Relaxed surfaces of CrMgCoO4 (Imma)

Miller indices refer to the conventional cell with roughly a = 5.8 Å, b = 5.8 Å, c = 8.2 Å. A slab's termination, or an adsorbate's site, needn't be the most stable one. Unless it was free, the lattice is the bulk crystal's, which may come from another functional.

A (110) slab with O added as an adsorbate (Co8Cr8Mg8O33, net moment 2.5 μB), relaxed in r2SCAN with the first 15 atoms held:
57
Lattice="0 8.2013 0 -8.2247 0 0 0 0 22.5213" pbc="T T F"
Mg -2.361 0.288 6.702
O -6.441 1.914 6.821
O -2.254 6.249 6.795
O -0.089 0.171 6.884
O -1.975 2.219 6.914
O -3.972 4.356 6.915
Cr -6.309 0.027 7.036
Cr -2.074 4.228 7.003
O -4.285 8.123 6.991
Co -0.033 2.099 7.05
O -0.112 3.995 7.142
Co -4.157 6.182 7.056
O -6.055 6.263 7.123
Mg -5.256 3.144 7.748
Mg -0.854 6.935 7.963
O -2.188 0.107 8.86
Cr -2.087 2.107 8.944
O -0.13 2.18 8.947
O -1.931 4.083 8.9
O -4.205 6.36 8.94
O -6.075 8.132 8.921
Co -4.153 0.06 8.96
O -4.064 1.986 9.01
Co -0.002 4.087 9.034
Cr -6.155 6.13 9.047
O -6.305 4.164 9.089
O -8.092 5.971 9.196
Mg -3.115 5.158 10.013
Mg -7.215 1.001 10.075
O -3.99 0.198 10.854
O -2.189 2.011 10.89
Cr -2.041 0.024 10.954
Co -4.107 2.088 10.95
Cr -6.199 4.089 11.044
O -8.168 4.192 10.976
O -6.338 6.037 11.046
O -6.012 2.124 11.083
O -4.231 3.985 11.068
Co -0.012 6.123 11.078
O -1.929 6.23 11.089
O -0.097 8.05 11.172
Mg -1.095 3.07 12.192
Mg -4.122 0.019 12.895
Cr -6.187 1.995 12.947
O -4.21 2.145 12.88
O -2.159 8.055 12.885
O -8.014 1.897 12.993
O -6.005 4.026 13.04
Co -4.095 4.117 12.956
Cr -2.108 6.099 12.973
Mg -6.187 6.21 13.044
O -0.083 6.247 12.971
Co -0.052 0.02 13.208
O -6.052 0.107 13.208
O -2.274 4.24 13.172
O -4.086 6.048 13.159
O -0.155 8.143 14.808

A (110) slab with O added as an adsorbate (Co8Cr8Mg8O33, net moment 3.8 μB), relaxed in r2SCAN with the first 15 atoms held:
57
Lattice="0 8.2013 0 -8.2247 0 0 0 0 22.5213" pbc="T T F"
Mg -2.361 0.288 6.702
O -6.441 1.914 6.821
O -2.254 6.249 6.795
O -0.089 0.171 6.884
O -1.975 2.219 6.914
O -3.972 4.356 6.915
Cr -6.309 0.027 7.036
Cr -2.074 4.228 7.003
O -4.285 8.123 6.991
Co -0.033 2.099 7.05
O -0.112 3.995 7.142
Co -4.157 6.182 7.056
O -6.055 6.263 7.123
Mg -5.256 3.144 7.748
Mg -0.854 6.935 7.963
O -2.193 0.116 8.876
O -0.145 2.182 8.945
O -1.942 4.088 8.909
O -4.196 6.357 8.946
O -6.065 8.13 8.917
Co -4.154 0.064 8.964
O -4.071 2.002 9.033
Cr -2.103 2.121 8.953
Co -0.002 4.081 9.033
Cr -6.145 6.123 9.043
O -6.293 4.148 9.102
O -8.086 5.954 9.179
Mg -7.179 1.042 10.025
Mg -3.182 5.101 10.043
Cr -2.045 0.053 10.919
O -3.987 0.19 10.864
O -2.191 2.018 10.914
Co -4.124 2.079 11.004
O -8.174 4.191 10.979
O -6.346 6.029 11.041
Co -0.01 6.112 11.04
O -1.939 6.238 11.045
O -0.098 8.036 11.036
O -6.034 2.117 11.121
Cr -6.192 4.079 11.068
O -4.216 3.983 11.236
Mg -1.091 3.087 12.214
Mg -4.186 0.024 12.899
Co -0.001 0.024 12.937
O -4.266 1.991 12.913
Cr -2.145 6.152 12.867
O -0.09 6.308 12.947
O -1.997 8.072 12.924
Cr -6.238 2.04 13.008
O -6.086 4.042 13.034
Mg -6.18 6.158 13.032
O -8.119 1.851 13.082
O -2.209 4.391 13.143
O -4.046 6.269 13.111
O -6.315 0.035 13.227
Co -4.121 4.078 13.258
O -4.19 3.984 14.856

A (110) slab with O added as an adsorbate (Co8Cr8Mg8O33, net moment 2 μB), relaxed in r2SCAN with the first 15 atoms held:
57
Lattice="0 8.2013 0 -8.2247 0 0 0 0 22.5213" pbc="T T F"
Mg -2.361 0.288 6.702
O -6.441 1.914 6.821
O -2.254 6.249 6.795
O -0.089 0.171 6.884
O -1.975 2.219 6.914
O -3.972 4.356 6.915
Cr -6.309 0.027 7.036
Cr -2.074 4.228 7.003
O -4.285 8.123 6.991
Co -0.033 2.099 7.05
O -0.112 3.995 7.142
Co -4.157 6.182 7.056
O -6.055 6.263 7.123
Mg -5.256 3.144 7.748
Mg -0.854 6.935 7.963
Co -4.143 0.07 8.927
O -2.187 0.112 8.858
Cr -2.1 2.11 8.94
O -0.148 2.191 8.942
O -1.931 4.081 8.898
O -6.071 8.136 8.935
O -4.069 1.993 8.995
Co -0.011 4.087 9.044
Cr -6.159 6.129 9.041
O -4.204 6.359 8.959
O -6.312 4.154 9.121
O -8.097 5.975 9.225
Mg -7.248 1.032 10.037
Mg -3.112 5.124 10.003
O -3.971 0.206 10.793
O -2.197 2.02 10.891
Cr -2.025 0.046 10.987
Co -4.12 2.087 10.964
O -8.191 4.181 11.013
O -6.036 2.092 11.101
O -4.266 3.981 11.07
Cr -6.222 4.058 11.07
Co -0.037 6.112 11.098
O -1.965 6.244 11.095
O -0.083 8.027 11.142
O -6.319 6.048 11.159
Mg -4.998 7.395 11.981
Mg -1.15 3.038 12.247
O -4.232 2.18 12.866
O -1.955 8.115 12.885
O -8.079 1.814 13.025
Cr -6.181 1.927 12.99
Co -4.156 4.072 12.957
Cr -2.211 6.133 12.985
O -0.186 6.226 12.995
O -6.092 3.951 13.097
O -4.207 6.002 13.112
O -2.335 4.261 13.184
O -6.35 8.126 13.167
Co -0.08 8.176 13.178
Mg -6.475 5.89 13.354
O -0.181 8.083 14.787

A (110) slab with O added as an adsorbate (Co8Cr8Mg8O33, net moment 2 μB), relaxed in r2SCAN with the first 15 atoms held:
57
Lattice="0 8.2013 0 -8.2247 0 0 0 0 22.5213" pbc="T T F"
Mg -2.361 0.288 6.702
O -6.441 1.914 6.821
O -2.254 6.249 6.795
O -0.089 0.171 6.884
O -1.975 2.219 6.914
O -3.972 4.356 6.915
Cr -6.309 0.027 7.036
Cr -2.074 4.228 7.003
O -4.285 8.123 6.991
Co -0.033 2.099 7.05
O -0.112 3.995 7.142
Co -4.157 6.182 7.056
O -6.055 6.263 7.123
Mg -5.256 3.144 7.748
Mg -0.854 6.935 7.963
Co -4.144 0.072 8.931
O -2.194 0.119 8.852
Cr -2.108 2.117 8.941
O -0.154 2.195 8.94
O -1.936 4.087 8.902
O -6.065 8.131 8.931
O -4.077 2.003 9.016
Co -0.011 4.088 9.04
Cr -6.15 6.124 9.041
O -4.196 6.354 8.964
O -6.305 4.15 9.112
O -8.089 5.969 9.216
Mg -7.221 1.055 10.001
Mg -3.131 5.094 10.047
O -3.978 0.211 10.799
O -2.197 2.023 10.892
Cr -2.039 0.048 10.962
Co -4.119 2.102 10.999
O -8.189 4.181 11.005
O -6.037 2.079 11.127
Cr -6.215 4.058 11.064
Co -0.032 6.104 11.081
O -1.952 6.252 11.071
O -0.085 8.019 11.054
O -4.264 3.988 11.172
O -6.315 6.053 11.155
Mg -5 7.406 11.998
Mg -1.121 3.021 12.234
O -4.216 2.158 12.883
O -1.936 8.111 12.888
Cr -6.186 1.93 13.019
O -6.103 3.946 13.039
Cr -2.198 6.161 12.957
O -0.172 6.248 13.017
Co -0.039 8.186 12.952
O -8.073 1.815 13.088
O -2.327 4.275 13.076
O -4.185 6.008 13.098
Co -4.15 4.042 13.192
O -6.362 8.115 13.208
Mg -6.471 5.875 13.348
O -4.269 3.934 14.802

A (110) slab with O added as an adsorbate (Co8Cr8Mg8O33, net moment 2 μB), relaxed in r2SCAN with the first 15 atoms held:
57
Lattice="0 8.2013 0 -8.2247 0 0 0 0 22.5213" pbc="T T F"
Mg -2.361 0.288 6.702
O -6.441 1.914 6.821
O -2.254 6.249 6.795
O -0.089 0.171 6.884
O -1.975 2.219 6.914
O -3.972 4.356 6.915
Cr -6.309 0.027 7.036
Cr -2.074 4.228 7.003
O -4.285 8.123 6.991
Co -0.033 2.099 7.05
O -0.112 3.995 7.142
Co -4.157 6.182 7.056
O -6.055 6.263 7.123
Mg -5.256 3.144 7.748
Mg -0.854 6.935 7.963
Co -4.144 0.07 8.926
O -2.193 0.114 8.856
Cr -2.104 2.113 8.946
O -0.151 2.194 8.939
O -1.932 4.084 8.899
O -6.067 8.132 8.931
O -4.072 1.995 9.006
Co -0.01 4.087 9.039
Cr -6.153 6.128 9.044
O -4.201 6.357 8.958
O -6.311 4.154 9.114
O -8.092 5.969 9.22
Mg -7.198 1.079 10.022
Mg -3.113 5.123 10.011
O -3.974 0.204 10.793
O -2.192 2.022 10.901
Cr -2.035 0.055 10.967
Co -4.151 2.082 10.976
O -8.186 4.189 11.008
O -0.082 8.021 11.049
O -6.031 2.1 11.124
Cr -6.219 4.021 11.063
O -4.266 3.973 11.076
Co -0.029 6.109 11.083
O -1.955 6.249 11.088
O -6.311 6.055 11.172
Mg -4.992 7.434 12.014
Mg -1.117 3.052 12.233
Co -0.012 0.005 12.925
O -4.295 2.155 12.86
O -1.914 8.126 12.898
O -7.981 1.854 13.005
Co -4.158 4.067 12.955
Cr -2.193 6.155 12.978
O -0.16 6.276 13.022
O -6.099 3.927 13.075
O -4.212 5.994 13.11
O -2.333 4.259 13.166
O -6.358 8.176 13.184
Mg -6.468 5.85 13.313
Cr -6.164 1.952 13.376
O -5.996 2.019 14.922

A (110) slab with O added as an adsorbate (Co8Cr8Mg8O33, net moment 2 μB), relaxed in r2SCAN with the first 15 atoms held:
57
Lattice="0 8.2013 0 -8.2247 0 0 0 0 22.5213" pbc="T T F"
Mg -2.361 0.288 6.702
O -6.441 1.914 6.821
O -2.254 6.249 6.795
O -0.089 0.171 6.884
O -1.975 2.219 6.914
O -3.972 4.356 6.915
Cr -6.309 0.027 7.036
Cr -2.074 4.228 7.003
O -4.285 8.123 6.991
Co -0.033 2.099 7.05
O -0.112 3.995 7.142
Co -4.157 6.182 7.056
O -6.055 6.263 7.123
Mg -5.256 3.144 7.748
Mg -0.854 6.935 7.963
O -2.195 0.118 8.85
Co -4.146 0.071 8.924
Cr -2.104 2.113 8.945
O -0.151 2.196 8.941
O -1.93 4.081 8.897
O -6.068 8.135 8.931
O -4.075 1.995 9
Co -0.008 4.09 9.04
Cr -6.149 6.132 9.045
O -4.2 6.359 8.955
O -6.307 4.154 9.123
O -8.083 5.974 9.218
Mg -7.224 1.056 10.008
Mg -3.081 5.151 10.026
O -3.985 0.211 10.79
O -2.198 2.016 10.896
Co -4.118 2.093 10.967
O -8.176 4.189 11.008
Cr -2.048 8.198 10.959
O -6.042 2.1 11.12
O -4.259 3.988 11.062
Cr -6.209 4.075 11.066
Co -0.056 6.112 11.083
O -1.936 6.267 11.056
O -0.093 8.024 11.064
O -6.291 6.061 11.184
Mg -4.961 7.426 12.037
Mg -1.121 3.055 12.217
O -4.214 2.216 12.874
Co -4.123 4.114 12.931
O -1.987 8.03 12.886
Co -0.06 8.189 12.949
Cr -6.183 1.961 13.012
O -0.214 6.251 12.997
O -8.09 1.82 13.081
O -6.061 3.98 13.104
O -2.297 4.358 13.081
O -4.104 6.033 13.105
O -6.381 8.119 13.203
Mg -6.535 5.892 13.311
Cr -2.188 6.189 13.392
O -2.055 6.324 14.934

A (110) slab with O added as an adsorbate (Co8Cr8Mg8O33), relaxed in r2SCAN with the first 15 atoms held:
57
Lattice="0 8.2013 0 -8.2247 0 0 0 0 22.5213" pbc="T T F"
Mg -2.361 0.288 6.702
O -6.441 1.914 6.821
O -2.254 6.249 6.795
O -0.089 0.171 6.884
O -1.975 2.219 6.914
O -3.972 4.356 6.915
Cr -6.309 0.027 7.036
Cr -2.074 4.228 7.003
O -4.285 8.123 6.991
Co -0.033 2.099 7.05
O -0.112 3.995 7.142
Co -4.157 6.182 7.056
O -6.055 6.263 7.123
Mg -5.256 3.144 7.748
Mg -0.854 6.935 7.963
Co -4.149 0.063 8.939
O -2.197 0.113 8.853
Cr -2.106 2.111 8.947
O -0.152 2.194 8.94
O -1.935 4.082 8.897
O -6.075 8.137 8.932
O -4.075 1.995 8.999
Co -0.012 4.089 9.043
O -6.311 4.151 9.126
Cr -6.152 6.131 9.062
O -4.224 6.362 9.075
O -8.094 5.97 9.221
Mg -7.227 1.056 10.013
Mg -3.074 5.146 10.054
O -3.984 0.224 10.8
O -2.196 2.019 10.897
Co -4.117 2.095 10.972
O -8.181 4.183 11.011
Cr -2.049 8.199 10.967
O -6.041 2.097 11.125
O -4.263 3.984 11.07
Cr -6.214 4.07 11.071
Co -0.059 6.108 11.091
O -1.934 6.267 11.082
O -0.093 8.021 11.068
O -6.308 6.054 11.187
Mg -4.974 7.407 12.008
Mg -1.121 3.05 12.227
O -4.211 2.217 12.879
Co -4.125 4.112 12.936
O -1.98 8.039 12.894
Cr -6.179 1.954 13.017
O -0.212 6.249 13.004
Co -0.056 8.186 12.953
O -8.086 1.817 13.085
O -6.061 3.978 13.11
O -2.298 4.354 13.086
O -4.103 6.035 13.098
O -6.376 8.114 13.199
Mg -6.534 5.891 13.323
Cr -2.188 6.188 13.386
O -2.054 6.322 14.93
